Relaxed crystal structures

GaVF3 (R3m), relaxed in r2SCAN+U:
{"group": "R3m", "cell": {"a": 5.888, "c": 7.197}, "sites": [["Ga", "3a", 0, 0, 0], ["V", "3a", 0, 0, 0.4307], ["F", "9b", 0.1571, 0.8429, 0.2442]]}

InVF3 (R-3), relaxed in r2SCAN+U:
{"group": "R-3", "cell": {"a": 5.265, "c": 22.001}, "sites": [["In", "6c", 0, 0, 0.3793], ["V", "6c", 0, 0, 0.167], ["F", "18f", 0.3349, 0.0097, 0.2193]]}

InVF3 (C2/m), relaxed in r2SCAN+U:
{"group": "C2/m", "cell": {"a": 9.909, "b": 4.117, "c": 9.374, "beta": 92.68}, "sites": [["In", "4i", 0.1538, 0, 0.1482], ["V", "4i", 0.8515, 0, 0.4418], ["F", "4i", 0.0429, 0, 0.3591], ["F", "4i", 0.7448, 0, 0.2492], ["F", "4i", 0.3289, 0, 0.4462]]}

InVF3 (R-3), relaxed in r2SCAN:
{"group": "R-3", "cell": {"a": 5.179, "c": 22.21}, "sites": [["In", "6c", 0, 0, 0.378], ["V", "6c", 0, 0, 0.167], ["F", "18f", 0.3348, 0.0091, 0.2198]]}
